Relaxed structures from a DFT study of Mg on Ga's site at the threading edge (a-type) dislocation in GaN (P63mc)

They can include metastable forms and reference structures, such as a clean host or a free molecule. Learned potentials proposed many of the starting structures, and made any amorphous part.

The defect in the dipole's cell (Ga339MgN340, charge +1), relaxed in r2SCAN:
680
Lattice="27.1054 0 -0.0001 1.511 27.6512 -0.0001 0 0 10.3674" pbc="T T T"
Ga 19.52 1.552 -0.001
Ga 17.97 9.796 0.002
Ga 21.073 9.76 0.003
Ga 24.167 9.84 0.003
Ga 14.907 9.938 0
Ga 27.197 10.041 0
Ga 19.516 12.526 0.006
Ga 22.581 12.547 0.006
Ga 16.492 12.683 0.002
Ga 25.59 12.757 0.002
Ga 13.498 12.893 -0.001
Ga 21.037 15.233 0.007
Ga 18.047 15.407 0.002
Ga 24.019 15.452 0.001
Ga 15.074 15.66 0.002
Ga 26.981 15.766 0.002
Ga 12.077 15.862 0.001
Ga 2.896 15.973 0.001
Ga 9.045 16.014 0
Ga 5.968 16.055 -0.001
Ga 16.724 18.418 0.008
Ga 25.331 18.481 0.005
Ga 13.696 18.606 0.002
Ga 1.272 18.685 0.002
Ga 10.621 18.747 0.001
Ga 4.377 18.796 0
Ga 7.506 18.815 0
Ga 18.848 21.113 0.011
Ga 21.072 23.726 0.026
Ga 17.492 23.91 0.027
Ga 24.561 23.923 0.005
Ga 14.132 24.079 0.001
Ga 27.958 24.107 -0.001
Ga 19.344 26.49 0.006
Ga 22.727 26.507 0.004
Ga 15.936 26.665 0.005
Ga 26.147 26.672 0.001
Ga 12.551 26.839 -0.001
N 2.094 7.362 1.95
N 5.211 7.798 1.947
N 6.779 7.809 1.948
N 17.975 9.807 1.947
N 21.077 9.769 1.947
N 24.171 9.851 1.945
N 14.905 9.952 1.947
N 11.877 10.145 1.943
N 27.21 10.056 1.942
N 3.033 10.379 1.921
N 8.942 10.42 1.921
N 5.987 10.652 1.897
N 19.524 12.543 1.942
N 22.574 12.565 1.941
N 16.504 12.699 1.944
N 25.577 12.776 1.941
N 13.509 12.915 1.944
N 1.431 13.071 1.937
N 10.533 13.137 1.936
N 4.435 13.296 1.927
N 7.525 13.316 1.927
N 21.039 15.254 1.93
N 18.054 15.412 1.937
N 24.008 15.468 1.936
N 15.087 15.681 1.947
N 26.962 15.787 1.944
N 12.089 15.88 1.943
N 2.879 15.993 1.939
N 9.057 16.032 1.938
N 5.966 16.07 1.938
N 19.617 18.053 1.924
N 22.439 18.105 1.922
N 25.337 18.499 1.948
N 13.69 18.62 1.945
N 1.272 18.697 1.944
N 4.376 18.802 1.944
N 7.507 18.82 1.944
N 10.623 18.756 1.944
N 18.665 21.067 1.933
N 23.357 21.162 1.948
N 15.494 21.304 1.947
N 26.567 21.35 1.944
N 19.523 1.527 1.964
N 16.193 1.583 1.965
N 22.867 1.582 1.964
N 26.256 1.727 1.962
N 12.813 1.75 1.963
N 2.562 1.91 1.964
N 9.419 1.926 1.965
N 5.994 2.087 1.971
N 17.881 4.275 1.958
N 21.165 4.261 1.959
N 24.477 4.336 1.959
N 14.586 4.368 1.96
N 0.734 4.495 1.961
N 11.24 4.536 1.962
N 4.169 4.708 1.969
N 7.817 4.727 1.97
N 19.523 7.003 1.953
N 22.734 7.025 1.953
N 16.321 7.069 1.953
N 25.958 7.143 1.953
N 13.12 7.211 1.954
N 9.891 7.414 1.95
N 16.706 18.425 1.951
N 12.315 21.445 1.951
N 2.672 21.483 1.951
N 5.895 21.55 1.951
N 9.112 21.535 1.951
N 21.179 23.683 1.969
N 17.422 23.9 1.952
N 24.584 23.892 1.971
N 14.109 24.063 1.961
N 27.964 24.082 1.96
N 4.199 24.222 1.958
N 10.799 24.21 1.958
N 7.504 24.267 1.958
N 19.356 26.442 1.976
N 22.741 26.484 1.973
N 26.15 26.638 1.964
N 15.925 26.651 1.967
N 2.447 26.815 1.962
N 12.547 26.817 1.962
N 5.831 26.967 1.964
N 9.177 26.968 1.964
Ga 17.849 0.662 2.591
Ga 21.202 0.686 2.593
Ga 14.466 0.831 2.593
Ga 24.591 0.829 2.591
Ga 0.893 1.003 2.591
Ga 11.082 1.006 2.591
Ga 4.31 1.172 2.588
Ga 7.68 1.173 2.588
Ga 16.217 3.432 2.59
Ga 19.519 3.376 2.591
Ga 22.835 3.426 2.591
Ga 12.877 3.589 2.59
Ga 26.19 3.566 2.59
Ga 2.487 3.752 2.594
Ga 9.497 3.769 2.594
Ga 5.996 3.967 2.594
Ga 17.906 6.115 2.592
Ga 21.135 6.101 2.592
Ga 14.683 6.211 2.59
Ga 24.377 6.174 2.591
Ga 0.533 6.33 2.589
Ga 11.446 6.376 2.588
Ga 3.821 6.531 2.589
Ga 8.173 6.553 2.59
Ga 19.517 8.836 2.596
Ga 16.397 8.907 2.595
Ga 22.651 8.857 2.596
Ga 25.761 8.974 2.596
Ga 13.32 9.053 2.594
Ga 1.702 9.185 2.594
Ga 10.289 9.245 2.594
Ga 4.611 9.553 2.586
Ga 7.377 9.57 2.585
Ga 17.972 11.631 2.598
Ga 21.056 11.588 2.599
Ga 24.136 11.674 2.597
Ga 14.939 11.791 2.594
Ga 27.154 11.893 2.592
Ga 11.943 11.995 2.591
Ga 3.007 12.197 2.59
Ga 8.971 12.24 2.589
Ga 5.987 12.406 2.588
Ga 19.504 14.341 2.603
Ga 22.58 14.362 2.603
Ga 16.489 14.523 2.596
Ga 25.586 14.597 2.594
Ga 13.519 14.76 2.592
Ga 1.437 14.898 2.592
Ga 10.527 14.968 2.59
Ga 4.445 15.098 2.592
Ga 7.505 15.119 2.591
Ga 21.038 17.002 2.619
Ga 18.03 17.203 2.596
Ga 24.03 17.256 2.597
Ga 15.121 17.524 2.595
Ga 26.937 17.618 2.596
Ga 12.113 17.717 2.591
Ga 2.859 17.813 2.592
Ga 5.95 17.89 2.59
Ga 9.051 17.855 2.59
Ga 16.951 20.269 2.581
Ga 25.111 20.324 2.588
Ga 1.12 20.521 2.588
Ga 13.853 20.455 2.586
Ga 4.307 20.629 2.588
Ga 7.503 20.65 2.588
Ga 10.689 20.587 2.587
Mg 19.206 22.971 2.576
Ga 22.911 23.001 2.6
Ga 15.75 23.149 2.582
Ga 26.332 23.177 2.591
Ga 2.569 23.316 2.588
Ga 12.422 23.282 2.587
Ga 5.866 23.385 2.588
Ga 9.14 23.372 2.587
Ga 21.066 25.553 2.59
Ga 17.576 25.703 2.586
Ga 24.484 25.742 2.588
Ga 14.198 25.9 2.588
Ga 27.894 25.919 2.59
Ga 4.172 26.065 2.589
Ga 7.506 26.112 2.588
Ga 10.833 26.053 2.588
Ga 19.624 19.734 2.692
Ga 22.404 19.783 2.687
N 17.911 6.123 4.545
N 21.129 6.111 4.545
N 14.708 6.214 4.543
N 24.351 6.181 4.543
N 0.45 6.323 4.539
N 11.532 6.364 4.539
N 3.562 6.49 4.518
N 8.437 6.51 4.519
N 19.515 8.838 4.54
N 16.401 8.901 4.538
N 22.644 8.858 4.539
N 13.339 9.039 4.536
N 25.743 8.967 4.535
N 1.662 9.167 4.529
N 10.332 9.223 4.53
N 4.538 9.539 4.498
N 7.452 9.556 4.498
N 17.966 11.625 4.536
N 21.056 11.588 4.537
N 24.141 11.669 4.535
N 14.936 11.779 4.536
N 27.157 11.881 4.532
N 11.941 11.977 4.534
N 3.002 12.194 4.521
N 8.977 12.235 4.521
N 5.988 12.372 4.508
N 19.499 14.341 4.533
N 22.588 14.363 4.532
N 16.492 14.522 4.534
N 25.588 14.596 4.532
N 13.517 14.745 4.536
N 1.441 14.89 4.531
N 10.522 14.957 4.531
N 4.45 15.083 4.526
N 7.498 15.103 4.526
N 21.039 17.004 4.525
N 18.085 17.239 4.523
N 23.986 17.287 4.521
N 15.152 17.516 4.54
N 26.913 17.612 4.537
N 12.121 17.707 4.538
N 2.851 17.806 4.535
N 9.048 17.847 4.535
N 5.946 17.885 4.534
N 20.242 19.85 4.518
N 21.815 19.867 4.514
N 17.152 20.246 4.543
N 24.918 20.301 4.537
N 13.909 20.447 4.546
N 28.17 20.519 4.545
N 4.289 20.632 4.543
N 10.703 20.587 4.544
N 7.5 20.653 4.543
N 5.862 23.398 4.549
N 9.142 23.383 4.549
N 17.847 0.697 4.558
N 21.201 0.702 4.56
N 14.469 0.852 4.557
N 24.589 0.855 4.555
N 0.89 1.03 4.555
N 11.083 1.027 4.556
N 4.314 1.204 4.559
N 7.675 1.203 4.559
N 19.52 3.395 4.552
N 22.832 3.444 4.552
N 16.217 3.452 4.552
N 12.887 3.602 4.552
N 26.181 3.585 4.551
N 2.472 3.766 4.558
N 9.511 3.779 4.559
N 5.995 4.026 4.571
N 22.872 22.966 4.577
N 15.782 23.128 4.562
N 26.303 23.17 4.559
N 2.557 23.328 4.551
N 12.435 23.29 4.552
N 21.041 25.582 4.573
N 17.602 25.742 4.561
N 24.475 25.76 4.557
N 14.205 25.918 4.554
N 27.887 25.94 4.555
N 4.171 26.089 4.554
N 7.505 26.132 4.553
N 10.832 26.075 4.554
N 19.222 22.953 4.663
Ga 4.886 7.714 5.082
Ga 7.111 7.73 5.083
Ga 16.188 1.61 5.182
Ga 19.52 1.552 5.182
Ga 22.863 1.606 5.183
Ga 12.818 1.768 5.182
Ga 26.253 1.756 5.182
Ga 2.559 1.936 5.181
Ga 9.426 1.946 5.181
Ga 5.997 2.121 5.178
Ga 17.88 4.288 5.181
Ga 21.163 4.276 5.181
Ga 14.59 4.381 5.178
Ga 24.469 4.352 5.179
Ga 0.715 4.508 5.176
Ga 11.261 4.544 5.175
Ga 4.124 4.734 5.181
Ga 7.867 4.752 5.182
Ga 19.521 7.005 5.182
Ga 22.721 7.028 5.181
Ga 16.331 7.069 5.181
Ga 25.914 7.142 5.179
Ga 13.165 7.206 5.177
Ga 1.948 7.351 5.177
Ga 10.041 7.4 5.177
Ga 17.97 9.796 5.187
Ga 21.073 9.76 5.188
Ga 24.167 9.841 5.187
Ga 14.907 9.938 5.184
Ga 27.197 10.041 5.184
Ga 11.893 10.128 5.182
Ga 3.014 10.374 5.177
Ga 8.968 10.415 5.176
Ga 5.99 10.574 5.164
Ga 19.515 12.526 5.193
Ga 22.581 12.548 5.193
Ga 16.491 12.683 5.188
Ga 25.591 12.757 5.187
Ga 13.498 12.893 5.184
Ga 1.445 13.056 5.182
Ga 10.525 13.123 5.181
Ga 4.452 13.265 5.18
Ga 7.513 13.286 5.18
Ga 21.037 15.227 5.207
Ga 18.045 15.404 5.196
Ga 24.022 15.449 5.196
Ga 15.074 15.661 5.188
Ga 26.982 15.765 5.188
Ga 12.077 15.863 5.185
Ga 2.896 15.973 5.185
Ga 9.045 16.014 5.183
Ga 5.968 16.055 5.182
Ga 19.636 18.053 5.23
Ga 22.422 18.073 5.228
Ga 16.726 18.418 5.197
Ga 25.332 18.476 5.199
Ga 13.698 18.606 5.187
Ga 1.271 18.684 5.189
Ga 10.622 18.747 5.185
Ga 4.377 18.796 5.184
Ga 7.506 18.815 5.183
Ga 18.815 21.179 5.226
Ga 23.25 21.188 5.212
Ga 15.568 21.299 5.183
Ga 26.51 21.344 5.188
Ga 12.337 21.45 5.182
Ga 2.657 21.491 5.183
Ga 9.117 21.542 5.182
Ga 5.892 21.558 5.182
Ga 21.001 23.71 5.217
Ga 17.542 23.902 5.198
Ga 24.556 23.933 5.194
Ga 14.141 24.079 5.182
Ga 27.958 24.107 5.185
Ga 4.201 24.245 5.182
Ga 10.806 24.227 5.181
Ga 7.507 24.285 5.181
Ga 19.344 26.494 5.18
Ga 22.721 26.501 5.185
Ga 15.939 26.662 5.183
Ga 26.146 26.672 5.185
Ga 2.448 26.845 5.183
Ga 12.552 26.838 5.182
Ga 5.837 26.994 5.181
Ga 9.176 26.992 5.18
N 19.522 1.529 7.147
N 16.193 1.584 7.148
N 22.863 1.576 7.148
N 12.816 1.745 7.147
N 26.254 1.727 7.146
N 2.562 1.91 7.148
N 9.42 1.925 7.149
N 17.881 4.275 7.142
N 21.166 4.261 7.142
N 24.476 4.335 7.143
N 14.586 4.368 7.143
N 0.733 4.495 7.144
N 11.241 4.535 7.145
N 19.524 7.004 7.137
N 22.734 7.027 7.137
N 16.322 7.07 7.137
N 25.957 7.143 7.137
N 13.12 7.211 7.138
N 2.094 7.362 7.133
N 9.891 7.413 7.134
N 5.211 7.797 7.131
N 6.78 7.808 7.132
N 17.976 9.81 7.131
N 21.077 9.773 7.131
N 24.17 9.854 7.13
N 14.905 9.953 7.131
N 11.877 10.145 7.127
N 27.21 10.055 7.126
N 3.034 10.378 7.105
N 8.942 10.42 7.105
N 5.987 10.651 7.081
N 19.525 12.553 7.127
N 22.572 12.575 7.126
N 16.503 12.702 7.128
N 25.579 12.775 7.125
N 13.509 12.915 7.128
N 1.433 13.069 7.121
N 10.533 13.137 7.12
N 4.435 13.295 7.111
N 7.525 13.316 7.111
N 21.036 15.283 7.122
N 18.048 15.425 7.127
N 24.018 15.471 7.125
N 15.084 15.683 7.131
N 26.969 15.785 7.128
N 12.088 15.88 7.126
N 2.882 15.992 7.123
N 9.057 16.032 7.122
N 5.967 16.07 7.121
N 19.575 18.102 7.122
N 22.482 18.126 7.119
N 16.696 18.435 7.132
N 25.357 18.499 7.132
N 13.685 18.62 7.129
N 1.28 18.696 7.128
N 4.379 18.802 7.128
N 7.508 18.821 7.128
N 10.622 18.756 7.128
N 18.591 21.141 7.149
N 23.457 21.171 7.126
N 15.493 21.295 7.132
N 26.573 21.34 7.136
N 12.315 21.446 7.134
N 2.675 21.483 7.135
N 5.896 21.55 7.135
N 9.112 21.536 7.135
N 14.131 24.061 7.143
N 27.959 24.081 7.144
N 4.199 24.222 7.142
N 10.805 24.21 7.142
N 7.506 24.267 7.142
N 15.937 26.636 7.148
N 26.146 26.637 7.149
N 2.445 26.814 7.146
N 12.552 26.814 7.146
N 5.832 26.967 7.148
N 9.179 26.967 7.148
N 5.995 2.087 7.155
N 4.169 4.708 7.153
N 7.817 4.726 7.154
N 21.049 23.644 7.196
N 17.507 23.884 7.173
N 24.564 23.902 7.156
N 19.352 26.457 7.154
N 22.723 26.465 7.156
Ga 19.903 19.928 7.71
Ga 22.139 19.954 7.693
Ga 17.85 0.671 7.776
Ga 21.196 0.678 7.775
Ga 14.469 0.826 7.775
Ga 24.59 0.828 7.775
Ga 0.892 1.002 7.775
Ga 11.083 1.003 7.775
Ga 4.31 1.171 7.772
Ga 7.68 1.172 7.772
Ga 16.216 3.433 7.774
Ga 19.52 3.377 7.775
Ga 22.833 3.423 7.774
Ga 12.879 3.586 7.774
Ga 26.19 3.566 7.774
Ga 2.486 3.751 7.777
Ga 9.498 3.768 7.777
Ga 5.996 3.966 7.778
Ga 17.906 6.116 7.775
Ga 21.135 6.101 7.776
Ga 14.683 6.212 7.774
Ga 24.376 6.173 7.774
Ga 0.532 6.33 7.773
Ga 11.447 6.375 7.772
Ga 3.821 6.531 7.773
Ga 8.174 6.553 7.774
Ga 19.517 8.839 7.779
Ga 16.398 8.909 7.779
Ga 22.651 8.86 7.779
Ga 25.76 8.975 7.779
Ga 13.32 9.053 7.777
Ga 1.702 9.185 7.778
Ga 10.289 9.245 7.777
Ga 4.611 9.553 7.77
Ga 7.377 9.57 7.769
Ga 17.974 11.636 7.781
Ga 21.056 11.594 7.782
Ga 24.134 11.679 7.78
Ga 14.94 11.792 7.778
Ga 27.154 11.892 7.776
Ga 11.943 11.994 7.774
Ga 3.008 12.196 7.773
Ga 8.971 12.239 7.772
Ga 5.987 12.406 7.772
Ga 19.505 14.36 7.785
Ga 22.578 14.381 7.784
Ga 16.491 14.529 7.779
Ga 25.587 14.599 7.778
Ga 13.519 14.761 7.775
Ga 1.44 14.896 7.776
Ga 10.527 14.967 7.774
Ga 4.447 15.097 7.775
Ga 7.506 15.119 7.775
Ga 21.035 17.069 7.78
Ga 18.043 17.237 7.785
Ga 24.022 17.281 7.783
Ga 15.122 17.528 7.778
Ga 26.941 17.617 7.779
Ga 12.111 17.717 7.774
Ga 2.863 17.813 7.776
Ga 5.952 17.89 7.774
Ga 9.05 17.855 7.774
Ga 16.97 20.262 7.786
Ga 25.083 20.316 7.783
Ga 1.12 20.52 7.771
Ga 13.854 20.454 7.769
Ga 4.308 20.629 7.771
Ga 7.503 20.65 7.771
Ga 10.689 20.588 7.771
Ga 19.155 22.93 7.802
Ga 22.908 22.956 7.781
Ga 15.754 23.125 7.769
Ga 26.323 23.167 7.769
Ga 2.567 23.314 7.771
Ga 12.429 23.281 7.769
Ga 5.866 23.385 7.771
Ga 9.143 23.372 7.771
Ga 21.036 25.558 7.78
Ga 17.595 25.723 7.78
Ga 24.477 25.741 7.777
Ga 14.203 25.897 7.774
Ga 27.891 25.917 7.774
Ga 4.171 26.064 7.772
Ga 7.507 26.112 7.772
Ga 10.836 26.053 7.772
N 17.848 0.695 9.744
N 21.202 0.704 9.741
N 14.469 0.852 9.738
N 24.589 0.854 9.738
N 0.89 1.03 9.739
N 11.083 1.028 9.739
N 4.314 1.204 9.743
N 7.675 1.203 9.743
N 19.52 3.394 9.736
N 22.832 3.444 9.735
N 16.217 3.451 9.735
N 12.887 3.603 9.735
N 26.181 3.585 9.735
N 2.472 3.766 9.741
N 9.511 3.78 9.742
N 17.911 6.123 9.728
N 21.129 6.111 9.729
N 14.708 6.213 9.727
N 24.351 6.181 9.727
N 0.45 6.323 9.722
N 11.532 6.364 9.723
N 3.562 6.49 9.702
N 8.437 6.51 9.703
N 19.515 8.837 9.723
N 16.401 8.901 9.722
N 22.644 8.858 9.722
N 13.339 9.039 9.719
N 25.743 8.967 9.719
N 1.663 9.167 9.713
N 10.332 9.223 9.714
N 4.538 9.539 9.682
N 7.452 9.556 9.682
N 17.966 11.624 9.719
N 21.056 11.587 9.72
N 24.141 11.668 9.718
N 14.936 11.779 9.719
N 27.157 11.881 9.717
N 11.941 11.976 9.718
N 3.002 12.194 9.705
N 8.977 12.235 9.705
N 5.987 12.372 9.692
N 19.498 14.339 9.715
N 22.588 14.361 9.715
N 16.491 14.522 9.718
N 25.589 14.595 9.717
N 13.516 14.744 9.72
N 1.441 14.89 9.715
N 10.521 14.957 9.715
N 4.45 15.083 9.71
N 7.498 15.103 9.71
N 21.039 17.002 9.698
N 18.084 17.24 9.718
N 23.988 17.286 9.717
N 15.149 17.514 9.724
N 26.915 17.612 9.723
N 12.119 17.706 9.722
N 2.851 17.806 9.72
N 9.047 17.846 9.719
N 5.946 17.884 9.718
N 21.813 19.865 9.748
N 17.13 20.247 9.741
N 24.924 20.307 9.744
N 13.902 20.447 9.73
N 28.173 20.52 9.73
N 4.29 20.633 9.727
N 10.701 20.587 9.728
N 7.5 20.653 9.727
N 22.887 22.953 9.746
N 15.764 23.125 9.731
N 26.306 23.172 9.737
N 2.557 23.329 9.734
N 12.431 23.29 9.733
N 5.861 23.398 9.732
N 9.141 23.383 9.732
N 17.602 25.746 9.743
N 24.475 25.757 9.745
N 14.204 25.918 9.739
N 27.887 25.94 9.738
N 4.171 26.09 9.738
N 7.505 26.132 9.736
N 10.831 26.076 9.738
N 5.995 4.026 9.754
N 20.248 19.848 9.751
N 19.213 22.938 9.784
N 21.042 25.59 9.751
Ga 4.885 7.714 10.265
Ga 7.111 7.73 10.267
Ga 5.99 10.574 10.348
Ga 22.415 18.11 10.348
Ga 16.187 1.609 10.366
Ga 22.864 1.607 10.366
Ga 12.817 1.769 10.366
Ga 26.253 1.756 10.365
Ga 2.559 1.936 10.364
Ga 9.426 1.946 10.364
Ga 5.997 2.121 10.361
Ga 17.88 4.287 10.364
Ga 21.163 4.276 10.365
Ga 14.59 4.381 10.362
Ga 24.469 4.353 10.362
Ga 0.715 4.508 10.359
Ga 11.261 4.544 10.359
Ga 4.124 4.735 10.365
Ga 7.867 4.752 10.366
Ga 19.521 7.005 10.366
Ga 22.721 7.028 10.365
Ga 16.331 7.068 10.364
Ga 25.914 7.142 10.362
Ga 13.165 7.206 10.361
Ga 1.948 7.351 10.361
Ga 10.041 7.4 10.361
Ga 11.893 10.128 10.366
Ga 3.014 10.374 10.36
Ga 8.968 10.415 10.36
Ga 1.445 13.056 10.366
Ga 10.525 13.123 10.365
Ga 4.452 13.265 10.364
Ga 7.513 13.286 10.363
Ga 19.644 18.089 10.354
Ga 23.199 21.144 10.359
Ga 15.563 21.296 10.36
Ga 26.506 21.344 10.356
Ga 12.334 21.45 10.365
Ga 2.657 21.492 10.365
Ga 9.116 21.542 10.365
Ga 5.892 21.558 10.365
Ga 4.201 24.245 10.365
Ga 10.804 24.228 10.365
Ga 7.506 24.285 10.365
Ga 2.448 26.846 10.366
Ga 5.837 26.994 10.364
Ga 9.175 26.992 10.364
